Relaxed point defects in AlSiTe (R-3m)

Each is one defect in a periodic cell, named by the atoms that it adds and removes. Nearby atoms may have rearranged, and its site needn't be the most stable one. Unless it was free, the lattice is the bulk crystal's, which may come from another functional.

One interstitial Si atom (Al16Si17Te16, charge +1, atomic moments summing to 0.4 μB), loosely relaxed in r2SCAN+rVV10:
49
Lattice="1.9967 -10.3751 0 -9.9834 -3.4584 0 0 -4.6111 -11.7828" pbc="T T T"
Si -6.001 -17.265 -11.363
Si 0.022 -13.851 -11.384
Si -7.988 -13.774 -11.361
Si -4.027 -13.841 -11.379
Si -5.986 -10.311 -11.358
Si -1.999 -10.229 -11.45
Si 0.017 -6.859 -11.375
Si -4.008 -6.862 -11.331
Si -2.007 -13.139 -10.14
Al -2.014 -10.619 -9.009
Al -7.986 -13.84 -8.926
Al -5.988 -10.39 -8.922
Al -7.974 -6.97 -8.929
Al -3.973 -6.954 -8.893
Al -0.002 -6.99 -8.943
Al -4.02 -13.89 -8.791
Al 0.052 -13.898 -8.805
Te -1.978 -8.212 -7.728
Te -6.029 -15.058 -7.614
Te -7.97 -11.556 -7.63
Te -4.042 -11.551 -7.56
Te 0.043 -11.548 -7.595
Te -5.977 -8.099 -7.62
Te 0.053 -4.703 -7.612
Te -3.972 -4.713 -7.479
Te -4.021 -13.797 -4.076
Te -2.004 -10.42 -4.129
Te -7.977 -6.883 -4.072
Te -4.021 -6.852 -4.102
Te 0.031 -6.88 -4.09
Te -1.989 -3.424 -4.062
Te -7.992 -13.794 -4.044
Te -5.993 -10.344 -4.039
Al -2.005 -8.087 -3.006
Al -7.988 -11.502 -2.75
Al -3.997 -11.508 -2.766
Al 0.005 -11.499 -2.77
Al -5.984 -8.035 -2.768
Al -7.985 -4.588 -2.766
Al 0.014 -4.575 -2.784
Al -4.001 -4.548 -2.781
Si -2.017 -7.868 -0.576
Si 0.024 -4.52 -0.356
Si -7.981 -11.457 -0.31
Si -3.999 -11.517 -0.322
Si -6.001 -7.986 -0.323
Si -7.988 -4.561 -0.333
Si -4.031 -4.517 -0.345
Si -2.016 -1.148 -0.329

One interstitial Si atom (Al16Si17Te16, charge -1, atomic moments summing to 0.4 μB), relaxed in r2SCAN+rVV10:
49
Lattice="1.9967 -10.3751 0 -9.9834 -3.4584 0 0 -4.6111 -11.7828" pbc="T T T"
Si 0.021 -7.021 -11.564
Si -5.87 -17.265 -11.516
Si -3.971 -13.853 -11.451
Si -1.972 -10.394 -11.451
Si -7.965 -13.854 -11.41
Si 0.011 -13.82 -11.369
Si -5.994 -10.393 -11.361
Si -3.976 -6.912 -11.413
Al -0.02 -7.016 -9.163
Al -7.868 -6.844 -9.11
Al -4.023 -13.872 -9.016
Al -8.001 -13.836 -8.97
Al -1.979 -10.38 -9.01
Al -4.006 -6.919 -8.974
Al 0.033 -13.863 -8.909
Al -6.04 -10.375 -8.94
Si 0.161 -4.682 -8.783
Te -6.007 -15.004 -7.688
Te -8.04 -11.529 -7.687
Te -3.992 -11.549 -7.749
Te -0.002 -11.525 -7.668
Te -5.999 -8.065 -7.675
Te -1.979 -8.072 -7.738
Te -4.039 -4.613 -7.7
Te -0.528 -4.602 -6.444
Te -1.964 -10.325 -4.196
Te -7.979 -13.833 -4.068
Te -4.004 -13.831 -4.114
Te -5.99 -10.351 -4.068
Te 0.038 -6.983 -4.098
Te -7.954 -6.894 -4.082
Te -3.991 -6.875 -4.099
Te -2.096 -3.383 -3.822
Al -3.922 -11.495 -2.894
Al 0.026 -4.655 -2.861
Al -2 -8.067 -2.82
Al -5.969 -8.041 -2.778
Al -7.97 -4.605 -2.777
Al -7.963 -11.544 -2.746
Al -0.028 -11.397 -2.722
Al -4.086 -4.625 -2.711
Si -3.913 -11.508 -0.484
Si 0.03 -4.699 -0.467
Si -1.982 -8.078 -0.388
Si -7.961 -4.621 -0.36
Si -7.957 -11.551 -0.319
Si -5.974 -8.073 -0.349
Si -4.009 -4.627 -0.301
Si -1.975 -1.133 -0.317

One interstitial Si atom (Al16Si17Te16, charge -3, atomic moments summing to 0.3 μB), loosely relaxed in r2SCAN+rVV10:
49
Lattice="1.9967 -10.3751 0 -9.9834 -3.4584 0 0 -4.6111 -11.7828" pbc="T T T"
Si -5.976 -17.254 -11.465
Si -7.954 -13.825 -11.508
Si -5.977 -10.38 -11.525
Si -2.01 -10.387 -11.471
Si -4.071 -13.782 -11.364
Si 0.16 -13.752 -11.392
Si -3.987 -7.03 -11.408
Si -0.025 -6.89 -11.427
Si -1.967 -14.947 -10.024
Al -7.973 -13.882 -9.07
Al -5.948 -10.362 -9.085
Al -2.029 -10.337 -9.033
Al -8.043 -6.899 -9.023
Al -0.063 -6.875 -8.998
Al -3.827 -13.921 -8.884
Al -0.147 -13.883 -8.915
Al -4.013 -6.696 -8.917
Te -7.977 -11.529 -7.823
Te -6.012 -8.062 -7.778
Te -5.99 -14.986 -7.707
Te -3.988 -11.516 -7.721
Te -0.019 -11.496 -7.742
Te -2.027 -8.04 -7.698
Te -0.035 -4.599 -7.672
Te -4.071 -4.603 -6.939
Te -5.923 -10.335 -4.251
Te -3.925 -6.968 -4.181
Te -8.015 -6.858 -4.186
Te -8.009 -13.81 -4.101
Te -4.023 -13.795 -4.067
Te -0.007 -6.889 -4.055
Te -1.969 -3.393 -4.057
Te -1.981 -10.37 -4.049
Al -7.887 -11.462 -2.898
Al -5.997 -8.039 -2.924
Al -3.979 -4.659 -2.897
Al -8.006 -4.583 -2.794
Al 0.029 -4.567 -2.787
Al -4.015 -11.489 -2.736
Al 0.002 -11.483 -2.692
Al -2.005 -8.078 -2.69
Si -7.91 -11.466 -0.499
Si -6.017 -8.037 -0.514
Si -4 -4.664 -0.494
Si -8.01 -4.581 -0.364
Si -0.013 -4.593 -0.356
Si -3.96 -11.495 -0.304
Si -2.054 -1.093 -0.268
Si -1.989 -8.117 -0.246

One interstitial Te atom (Al16Si16Te17, charge +2), loosely relaxed in r2SCAN+rVV10:
49
Lattice="1.9967 -10.3751 0 -9.9834 -3.4584 0 0 -4.6111 -11.7828" pbc="T T T"
Si -6.036 -17.299 -11.456
Si -6.036 -10.366 -11.502
Si -0.043 -6.871 -11.479
Si -4.019 -6.828 -11.45
Si -4.209 -13.853 -11.365
Si -8.116 -13.842 -11.446
Si -2.043 -10.235 -11.399
Te -1.036 -13.992 -10.057
Al -6.023 -10.391 -9.084
Al -8.088 -13.882 -8.998
Al -8.076 -6.891 -9.015
Al -0.13 -6.898 -9.03
Al -4.01 -6.796 -8.987
Al -4.036 -13.886 -8.892
Al -2.05 -10.358 -8.936
Te -8.042 -11.515 -7.836
Te -6.024 -8.083 -7.84
Te -6.102 -15 -7.682
Te -4.047 -11.537 -7.715
Te -2.083 -8.022 -7.68
Te 0.107 -4.71 -7.533
Al -0.135 -13.784 -7.44
Te -0.065 -11.213 -7.366
Te -4.333 -4.826 -7.162
Te -5.872 -10.335 -4.306
Te -1.957 -3.585 -4.304
Te -7.899 -13.845 -4.225
Te -7.9 -6.925 -4.154
Te -3.967 -13.836 -4.067
Te -1.997 -10.38 -4.121
Te 0.053 -6.968 -4.126
Te -3.807 -7.029 -3.723
Al 0.064 -11.635 -3.107
Al -7.812 -11.503 -3.016
Al 0.077 -4.631 -2.898
Al -4.008 -11.512 -2.828
Al -6 -8.163 -2.798
Al -7.975 -4.635 -2.84
Al -3.951 -4.578 -2.794
Al -1.685 -8.249 -2.64
Si -2.018 -1.31 -0.704
Si -7.883 -11.437 -0.589
Si 0.127 -9.286 -0.513
Si -4.059 -11.505 -0.394
Si -6.14 -8.074 -0.38
Si -8.028 -4.597 -0.418
Si -0.059 -4.556 -0.445
Si -4.053 -4.531 -0.366
Si -2.207 -7.965 -0.11

One interstitial Te atom (Al16Si16Te17, charge +4), loosely relaxed in r2SCAN+rVV10:
49
Lattice="1.9967 -10.3751 0 -9.9834 -3.4584 0 0 -4.6111 -11.7828" pbc="T T T"
Si 0.027 -6.871 -11.695
Si -0.035 -13.814 -11.633
Si -5.897 -17.261 -11.529
Si -4.026 -6.911 -11.477
Si -7.898 -13.856 -11.419
Si -4 -13.863 -11.393
Si -5.963 -10.397 -11.434
Si -2.055 -10.395 -11.44
Al -0.287 -13.778 -9.2
Al -0.023 -7.221 -9.245
Al -7.766 -6.83 -9.107
Al -7.958 -13.915 -8.959
Al -2.067 -10.456 -8.985
Al -5.992 -10.406 -8.996
Al -4.027 -6.943 -9.021
Al -4.06 -13.883 -8.944
Te -0.052 -4.642 -8.567
Te -0.019 -11.607 -7.763
Te -8.036 -11.55 -7.776
Te -2.002 -8.119 -7.799
Te -4.038 -11.576 -7.674
Te -6.001 -8.116 -7.69
Te -4.023 -4.651 -7.711
Te -6.018 -15.075 -7.615
Te -0.596 -5.11 -5.867
Te -1.934 -10.274 -4.267
Te -7.904 -13.762 -4.173
Te -3.925 -13.773 -4.201
Te -5.929 -10.306 -4.203
Te -3.991 -6.852 -4.236
Te -7.926 -6.865 -3.971
Te -1.921 -3.431 -3.787
Te 0.039 -6.813 -3.553
Al -3.9 -11.459 -2.944
Al 0.038 -11.279 -2.876
Al -7.738 -11.538 -2.808
Al -5.893 -8.055 -2.821
Al -2.167 -8.082 -2.828
Al -4.08 -4.652 -2.813
Al -7.883 -4.507 -2.846
Al 0.172 -4.388 -2.468
Si -3.953 -11.481 -0.501
Si -5.94 -8.072 -0.374
Si -2.076 -8.066 -0.397
Si -7.905 -4.586 -0.395
Si -4.01 -4.595 -0.37
Si -2.046 -1.167 -0.426
Si -7.966 -11.534 -0.349
Si 0.017 -4.666 -0.056

One interstitial Te atom (Al16Si16Te17, charge -2), loosely relaxed in r2SCAN+rVV10:
49
Lattice="1.9967 -10.3751 0 -9.9834 -3.4584 0 0 -4.6111 -11.7828" pbc="T T T"
Si -5.913 -17.219 -11.454
Si -1.99 -10.437 -11.461
Si 0.058 -6.928 -11.465
Si 0.047 -13.846 -11.365
Si -5.937 -10.351 -11.36
Si -3.948 -6.916 -11.386
Si -7.961 -13.863 -11.339
Te -3.036 -14.368 -9.695
Al -5.254 -13.128 -9.179
Al -2.08 -10.535 -9.003
Al 0.016 -6.928 -9.037
Al -7.906 -6.751 -8.99
Al -7.938 -13.855 -8.883
Al -0.187 -13.938 -8.892
Al -5.967 -10.39 -8.9
Al -4.004 -6.719 -8.903
Te -1.975 -8.16 -7.863
Te 0.086 -4.596 -7.856
Te -0.053 -11.585 -7.714
Te -5.979 -7.997 -7.718
Te -8.032 -11.502 -7.645
Te -6.127 -15.051 -7.375
Te -4.015 -11.387 -7.426
Te -3.573 -4.882 -7.043
Te 0.137 -6.865 -4.267
Te -3.922 -13.931 -4.225
Te -1.882 -10.407 -4.203
Te -7.93 -13.817 -4.053
Te -5.941 -10.357 -4.094
Te -3.93 -6.969 -4.062
Te -7.922 -6.914 -4.095
Te -1.899 -3.445 -4.05
Al -3.9 -11.615 -2.991
Al -1.816 -8.068 -2.975
Al -7.947 -11.488 -2.804
Al 0.055 -11.514 -2.772
Al 0.092 -4.652 -2.797
Al -7.892 -4.604 -2.798
Al -3.93 -4.629 -2.821
Al -5.954 -8.076 -2.702
Si -3.905 -11.624 -0.6
Si -1.827 -8.054 -0.586
Si -7.958 -11.519 -0.368
Si 0.033 -4.651 -0.357
Si -7.923 -4.573 -0.358
Si -3.96 -4.608 -0.381
Si -1.961 -1.149 -0.355
Si -3.882 -9.239 -0.297
Si -5.999 -8.051 -0.254

One interstitial Te atom (Al16Si16Te17, charge -4), loosely relaxed in r2SCAN+rVV10:
49
Lattice="1.9967 -10.3751 0 -9.9834 -3.4584 0 0 -4.6111 -11.7828" pbc="T T T"
Si 0.048 -6.964 -11.498
Si -5.933 -17.257 -11.439
Si 0.079 -13.825 -11.371
Si -5.973 -10.384 -11.37
Si -2 -10.419 -11.424
Si -3.971 -6.887 -11.382
Si -8.009 -13.878 -11.308
Al -5.48 -14.219 -9.8
Te -2.904 -14.114 -9.728
Al 0.058 -6.883 -9.067
Al -2.096 -10.523 -8.959
Al -7.83 -6.514 -9.027
Al -0.086 -13.889 -8.874
Al -5.881 -10.444 -8.914
Al -3.979 -6.661 -8.914
Al -7.839 -13.807 -8.825
Te -1.932 -8.104 -7.895
Te 0.186 -4.532 -7.921
Te -5.97 -7.969 -7.812
Te -7.985 -11.453 -7.657
Te -0.009 -11.526 -7.7
Te -3.999 -11.377 -7.431
Te -6.149 -15.035 -7.133
Te -3.589 -4.813 -7.074
Te 0.126 -6.831 -4.276
Te -3.943 -13.923 -4.185
Te -7.913 -6.941 -4.15
Te -7.952 -13.811 -4.05
Te -5.941 -10.351 -4.102
Te -1.906 -10.383 -4.131
Te -1.934 -3.403 -4.065
Te -3.964 -6.949 -3.999
Al -3.933 -11.605 -2.916
Al -1.816 -8.02 -2.931
Al -7.951 -11.474 -2.794
Al -7.926 -4.665 -2.8
Al -3.941 -4.593 -2.773
Al 0.077 -4.608 -2.802
Al 0.051 -11.499 -2.728
Al -5.982 -8.104 -2.622
Si -1.773 -7.987 -0.553
Si -3.971 -11.616 -0.527
Si -7.948 -11.521 -0.366
Si -0.024 -4.661 -0.379
Si -7.98 -4.64 -0.39
Si -3.853 -9.237 -0.335
Si -3.988 -4.611 -0.34
Si -1.968 -1.132 -0.316
Si -6.038 -8.108 -0.165

One interstitial Te atom (Al16Si16Te17, charge +1, atomic moments summing to 0.5 μB), loosely relaxed in r2SCAN+rVV10:
49
Lattice="1.9967 -10.3751 0 -9.9834 -3.4584 0 0 -4.6111 -11.7828" pbc="T T T"
Si -8.059 -13.845 -11.477
Si -4.003 -13.822 -11.465
Si -6.011 -10.391 -11.523
Si -1.994 -10.397 -11.451
Si -3.998 -6.907 -11.491
Si -0.06 -6.87 -11.456
Si -6.034 -17.299 -11.446
Te -0.859 -14.362 -9.715
Al -5.978 -10.4 -9.096
Al -8.035 -13.886 -9.026
Al -3.693 -13.858 -9.001
Al -1.995 -10.391 -8.984
Al -8.042 -6.898 -8.994
Al -0.08 -6.812 -8.994
Al -3.893 -6.629 -9.017
Te -5.949 -14.93 -7.855
Te -8.005 -11.518 -7.856
Te -5.931 -8.058 -7.926
Te -3.995 -11.544 -7.753
Te -2.035 -8.019 -7.741
Te -0.011 -11.28 -7.41
Te 0.237 -4.703 -7.379
Al -0.107 -13.892 -7.242
Te -4.425 -4.81 -6.969
Te -7.961 -13.831 -4.212
Te -6.005 -10.36 -4.184
Te -2.08 -10.382 -4.189
Te -2.013 -3.528 -4.197
Te -7.991 -6.893 -4.099
Te -4.1 -6.917 -4.141
Te -0.005 -6.923 -4.149
Te -4.053 -13.793 -4.001
Al -0.016 -11.536 -3.043
Al -2.072 -8.045 -2.973
Al -7.975 -11.541 -2.906
Al -4.045 -11.47 -2.788
Al -6.032 -8.109 -2.811
Al -8.05 -4.607 -2.793
Al -4.038 -4.633 -2.823
Al 0.017 -4.626 -2.845
Si -2.103 -8.021 -0.571
Si -2.022 -1.235 -0.639
Si -7.97 -11.51 -0.469
Si -4.025 -11.523 -0.353
Si -6.031 -8.101 -0.369
Si -8.029 -4.611 -0.374
Si -3.997 -4.62 -0.377
Si -0.051 -4.575 -0.4
Si -0.034 -9.236 -0.245

One interstitial Te atom (Al16Si16Te17, charge +3, atomic moments summing to 0.5 μB), loosely relaxed in r2SCAN+rVV10:
49
Lattice="1.9967 -10.3751 0 -9.9834 -3.4584 0 0 -4.6111 -11.7828" pbc="T T T"
Si -0.028 -13.803 -11.631
Si 0.017 -6.895 -11.616
Si -5.889 -17.271 -11.503
Si -2.036 -10.371 -11.487
Si -4.01 -6.907 -11.462
Si -4.012 -13.858 -11.389
Si -7.938 -13.821 -11.433
Si -5.96 -10.38 -11.429
Al -0.301 -13.702 -9.2
Al -0.034 -7.103 -9.199
Al -7.751 -6.79 -9.087
Al -7.979 -13.856 -8.981
Al -5.998 -10.365 -8.988
Al -2.072 -10.416 -9.039
Al -4.03 -6.915 -9.007
Al -4.049 -13.848 -8.937
Te -0.062 -4.529 -8.587
Te -8.043 -11.505 -7.762
Te -0.038 -11.538 -7.766
Te -2.015 -8.109 -7.806
Te -4.029 -11.534 -7.685
Te -5.999 -8.081 -7.655
Te -4.002 -4.611 -7.704
Te -6.027 -15.009 -7.626
Te -0.29 -5.474 -5.995
Te -3.955 -13.804 -4.168
Te -1.948 -10.323 -4.227
Te -3.979 -6.867 -4.199
Te -7.915 -13.804 -4.097
Te -5.955 -10.324 -4.144
Te -7.94 -6.884 -4.018
Te -1.943 -3.412 -3.978
Te 0.036 -6.952 -3.519
Al -3.918 -11.492 -2.92
Al 0.016 -11.395 -2.838
Al -2.184 -8.135 -2.793
Al -5.917 -8.039 -2.813
Al -7.897 -4.567 -2.806
Al -4.009 -4.606 -2.839
Al -7.743 -11.583 -2.73
Al 0.073 -4.465 -2.653
Si -3.948 -11.487 -0.476
Si -5.955 -8.059 -0.364
Si -2.081 -8.06 -0.37
Si -7.926 -4.598 -0.362
Si -4.009 -4.586 -0.395
Si -2.025 -1.153 -0.393
Si -7.951 -11.524 -0.286
Si 0.01 -4.639 -0.24

One interstitial Te atom (Al16Si16Te17, charge -1, atomic moments summing to 0.4 μB), loosely relaxed in r2SCAN+rVV10:
49
Lattice="1.9967 -10.3751 0 -9.9834 -3.4584 0 0 -4.6111 -11.7828" pbc="T T T"
Si -5.909 -17.228 -11.465
Si -1.981 -10.436 -11.466
Si 0.046 -6.92 -11.459
Si 0.047 -13.848 -11.356
Si -5.932 -10.339 -11.364
Si -3.946 -6.918 -11.381
Si -7.957 -13.873 -11.334
Te -3 -14.395 -9.696
Al -5.172 -13.18 -9.154
Al -2.074 -10.518 -9.02
Al 0 -6.915 -9.032
Al -7.909 -6.768 -9.013
Al -8.06 -13.89 -8.887
Al -0.139 -13.947 -8.876
Al -5.992 -10.27 -8.913
Al -3.986 -6.732 -8.898
Te -1.971 -8.166 -7.838
Te 0.106 -4.592 -7.821
Te -0.096 -11.6 -7.672
Te -8.007 -11.511 -7.704
Te -5.984 -7.948 -7.676
Te -6.151 -15.008 -7.459
Te -4.07 -11.387 -7.502
Te -3.553 -4.882 -7.049
Te 0.138 -6.868 -4.267
Te -3.929 -13.934 -4.234
Te -1.888 -10.41 -4.213
Te -5.945 -10.36 -4.078
Te -7.92 -6.914 -4.067
Te -7.925 -13.822 -4.047
Te -3.928 -6.969 -4.044
Te -1.893 -3.456 -4.026
Al -3.894 -11.622 -2.995
Al -1.808 -8.08 -2.975
Al -7.958 -11.495 -2.804
Al 0.05 -11.513 -2.778
Al 0.098 -4.665 -2.784
Al -7.888 -4.599 -2.79
Al -3.939 -4.621 -2.821
Al -5.942 -8.082 -2.719
Si -3.904 -11.628 -0.601
Si -1.825 -8.055 -0.582
Si -7.957 -11.529 -0.366
Si -7.927 -4.58 -0.351
Si -3.951 -4.604 -0.384
Si -1.967 -1.146 -0.359
Si -3.882 -9.241 -0.283
Si -6.001 -8.044 -0.274
Si 0.042 -4.646 -0.342

Al in place of one Si atom (Al17Si15Te16, charge +1), relaxed in r2SCAN+rVV10:
48
Lattice="1.9967 -10.3751 0 -9.9834 -3.4584 0 0 -4.6111 -11.7828" pbc="T T T"
Si -0.012 -6.808 -11.581
Si -7.873 -13.889 -11.469
Si -2.114 -10.423 -11.505
Si -5.937 -17.296 -11.402
Si -3.97 -13.873 -11.385
Si -0.009 -13.801 -11.435
Si -6.01 -10.387 -11.421
Si -4.016 -6.91 -11.428
Al -2.015 -10.41 -9.056
Al 0.007 -6.955 -9.109
Al -7.942 -13.876 -9.023
Al -0.009 -13.864 -8.997
Al -5.975 -10.376 -8.982
Al -7.953 -6.935 -8.964
Al -4.016 -6.92 -8.986
Al -3.986 -13.871 -8.948
Te -7.998 -11.551 -7.773
Te 0.005 -11.537 -7.77
Te -1.974 -8.093 -7.797
Te 0.008 -4.667 -7.763
Te -5.983 -15.021 -7.656
Te -3.981 -11.545 -7.701
Te -5.972 -8.094 -7.652
Te -3.972 -4.637 -7.662
Te -7.995 -13.806 -4.085
Te -3.996 -13.798 -4.142
Te -5.998 -10.356 -4.104
Te -2.007 -10.336 -4.144
Te -3.998 -6.893 -4.109
Te -7.99 -6.899 -3.998
Te 0.002 -6.87 -3.964
Te -2.002 -3.429 -4.018
Al -7.951 -11.518 -2.768
Al -3.984 -11.505 -2.833
Al -0.029 -11.465 -2.806
Al -5.955 -8.071 -2.783
Al -2.03 -8.069 -2.793
Al -7.967 -4.551 -2.804
Al -4.035 -4.597 -2.807
Al -0.013 -4.547 -2.715
Si -3.991 -11.523 -0.394
Si -2.033 -8.1 -0.351
Si -7.96 -4.573 -0.358
Si -4.058 -4.601 -0.369
Si -2.046 -1.1 -0.361
Si -7.938 -11.57 -0.322
Si -5.921 -8.084 -0.34
Al 0.001 -4.636 -0.081

Al in place of one Te atom (Al17Si16Te15, charge +1), relaxed in r2SCAN+rVV10:
48
Lattice="1.9967 -10.3751 0 -9.9834 -3.4584 0 0 -4.6111 -11.7828" pbc="T T T"
Si -5.999 -17.34 -11.471
Si 0.019 -6.865 -11.475
Si -8 -13.835 -11.401
Si -4.035 -13.834 -11.383
Si -0.068 -13.803 -11.399
Si -5.993 -10.373 -11.419
Si -2.027 -10.342 -11.381
Si -4.002 -6.908 -11.4
Al -7.708 -7.173 -9.055
Al 0.307 -7.044 -9.056
Al -8.004 -13.943 -8.972
Al -5.914 -10.436 -8.977
Al -3.915 -6.885 -8.966
Al -4.065 -13.911 -8.943
Al -0.214 -13.745 -8.935
Al -1.991 -10.305 -8.941
Al -0.107 -4.517 -8.235
Te -6.087 -15.25 -7.692
Te -1.827 -7.888 -7.675
Te -7.843 -11.64 -7.616
Te -3.954 -11.576 -7.647
Te -0.055 -11.466 -7.612
Te -5.815 -8.173 -7.598
Te -4.094 -4.636 -7.6
Te -8.009 -13.808 -4.104
Te -3.994 -13.8 -4.141
Te -6.012 -10.37 -4.064
Te -2.017 -10.342 -4.063
Te -8.013 -6.944 -4.143
Te -4.023 -6.89 -4.113
Te -1.998 -3.438 -4.088
Te -0.016 -6.894 -4.028
Al -7.978 -4.618 -2.895
Al -7.995 -11.533 -2.761
Al -4.007 -11.528 -2.795
Al -0.004 -11.502 -2.791
Al -6.004 -8.053 -2.805
Al -2.05 -8.036 -2.782
Al -4.011 -4.59 -2.816
Al -0.005 -4.575 -2.775
Si -7.963 -4.629 -0.462
Si -6.012 -8.067 -0.361
Si -2.062 -8.034 -0.351
Si -4.008 -4.591 -0.37
Si -8.022 -11.538 -0.321
Si -4.001 -11.518 -0.35
Si -0.016 -4.603 -0.326
Si -2.02 -1.119 -0.344

Al in place of one Te atom (Al17Si16Te15, charge +3), relaxed in r2SCAN+rVV10:
48
Lattice="1.9967 -10.3751 0 -9.9834 -3.4584 0 0 -4.6111 -11.7828" pbc="T T T"
Si -5.92 -17.274 -11.458
Si 0.007 -6.975 -11.463
Si -0.082 -13.794 -11.449
Si -7.966 -13.822 -11.321
Si -4.009 -13.834 -11.302
Si -5.965 -10.393 -11.314
Si -2.014 -10.374 -11.298
Si -4.002 -6.94 -11.328
Al 0.004 -4.611 -10.3
Al -0.159 -13.762 -8.996
Al -0.012 -7.158 -9.015
Al -7.799 -6.822 -9.009
Al -3.969 -13.853 -8.852
Al -7.983 -13.829 -8.887
Al -5.984 -10.4 -8.885
Al -4.017 -6.942 -8.892
Al -1.994 -10.423 -8.849
Te -6.022 -15.047 -7.573
Te 0.068 -11.599 -7.571
Te -8.019 -11.491 -7.574
Te -6.044 -8.094 -7.575
Te -1.984 -8.039 -7.578
Te -3.916 -4.659 -7.564
Te -4.001 -11.55 -7.55
Te -7.981 -13.82 -4.058
Te -1.985 -10.352 -4.06
Te -4.014 -6.899 -4.072
Te -3.985 -13.834 -4.046
Te -5.999 -10.357 -4.032
Te -7.992 -6.916 -4.036
Te -0.004 -6.906 -4.031
Te -2 -3.454 -4.032
Al -7.985 -11.532 -2.784
Al -3.981 -11.52 -2.813
Al 0.013 -11.514 -2.799
Al -2.027 -8.048 -2.797
Al -7.985 -4.603 -2.8
Al 0.001 -4.603 -2.776
Al -5.979 -8.054 -2.748
Al -3.988 -4.618 -2.749
Si -3.912 -11.47 -0.366
Si -2.099 -8.017 -0.353
Si -7.988 -11.505 -0.32
Si -5.985 -8.067 -0.306
Si -0.011 -4.712 -0.336
Si -7.944 -4.637 -0.339
Si -3.995 -4.619 -0.305
Si -2.026 -1.164 -0.336

Al in place of one Te atom (Al17Si16Te15, charge -1), relaxed in r2SCAN+rVV10:
48
Lattice="1.9967 -10.3751 0 -9.9834 -3.4584 0 0 -4.6111 -11.7828" pbc="T T T"
Si -5.946 -17.28 -11.403
Si -7.988 -13.852 -11.398
Si -3.989 -13.837 -11.423
Si -0.035 -13.819 -11.415
Si -5.995 -10.376 -11.397
Si -1.995 -10.383 -11.42
Si 0.004 -6.95 -11.381
Si -3.981 -6.909 -11.393
Al -7.978 -13.894 -8.952
Al -4.015 -13.859 -8.98
Al -6.012 -10.381 -8.957
Al -2 -10.374 -8.978
Al -0.057 -13.823 -8.948
Al 0.011 -6.992 -8.907
Al -7.92 -6.91 -8.942
Al -3.961 -6.918 -8.943
Al 0.008 -4.622 -8.318
Te -7.949 -11.606 -7.66
Te -3.988 -11.552 -7.718
Te -0.029 -11.511 -7.666
Te -5.931 -8.094 -7.661
Te -4.047 -4.616 -7.661
Te -5.964 -14.989 -7.649
Te -2.005 -8.119 -7.648
Te -7.985 -13.829 -4.086
Te -4.008 -13.826 -4.082
Te -5.994 -10.364 -4.081
Te -1.977 -10.367 -4.131
Te -8.005 -6.907 -4.098
Te -4.025 -6.887 -4.122
Te 0.009 -6.913 -4.118
Te -1.998 -3.455 -4.095
Al -7.984 -11.53 -2.775
Al -3.962 -11.508 -2.815
Al 0.006 -11.52 -2.777
Al -5.997 -8.057 -2.792
Al -2.019 -8.054 -2.844
Al -7.996 -4.606 -2.764
Al -3.998 -4.599 -2.788
Al 0.001 -4.625 -2.8
Si -3.97 -11.521 -0.394
Si -5.996 -8.071 -0.353
Si -2.017 -8.061 -0.417
Si 0.002 -4.626 -0.377
Si -7.983 -11.545 -0.345
Si -7.997 -4.611 -0.334
Si -3.995 -4.606 -0.349
Si -1.985 -1.152 -0.343

Al in place of one Te atom (Al17Si16Te15, charge -3), relaxed in r2SCAN+rVV10:
48
Lattice="1.9967 -10.3751 0 -9.9834 -3.4584 0 0 -4.6111 -11.7828" pbc="T T T"
Si -8 -13.857 -11.415
Si -3.999 -13.837 -11.44
Si -6.008 -10.377 -11.415
Si -1.996 -10.392 -11.436
Si -3.986 -6.919 -11.408
Si -0.012 -6.918 -11.359
Si -6.037 -17.3 -11.35
Si 0.03 -13.863 -11.319
Al -7.986 -13.86 -8.967
Al -3.995 -13.895 -9.005
Al -6.021 -10.374 -8.973
Al -1.954 -10.389 -8.998
Al -3.984 -6.941 -8.964
Al 0.498 -14.143 -8.886
Al -8.481 -7.198 -8.897
Al -0.018 -6.427 -8.911
Te -5.978 -15.061 -7.792
Te -3.986 -11.556 -7.769
Te 0.004 -11.619 -7.79
Te -8.032 -11.533 -7.797
Te -6.036 -8.051 -7.803
Te -1.945 -8.088 -7.789
Te -3.932 -4.595 -7.811
Al 0.03 -4.69 -7.097
Te -0.017 -6.911 -4.161
Te -8 -13.833 -4.109
Te -4.007 -13.825 -4.093
Te -6.005 -10.373 -4.086
Te -2.017 -10.38 -4.091
Te -7.99 -6.899 -4.124
Te -3.992 -6.921 -4.073
Te -2.015 -3.449 -4.106
Al -8.021 -11.529 -2.8
Al -4.011 -11.529 -2.759
Al -0.006 -11.525 -2.785
Al -6.009 -8.058 -2.794
Al -1.958 -8.077 -2.775
Al -7.998 -4.608 -2.777
Al -3.999 -4.606 -2.791
Al 0 -4.613 -2.812
Si -8.007 -11.547 -0.383
Si -6.014 -8.073 -0.371
Si -8.019 -4.606 -0.36
Si -4.004 -4.615 -0.369
Si -0.003 -4.604 -0.375
Si -1.991 -1.15 -0.37
Si -4.022 -11.552 -0.335
Si -1.957 -8.105 -0.339
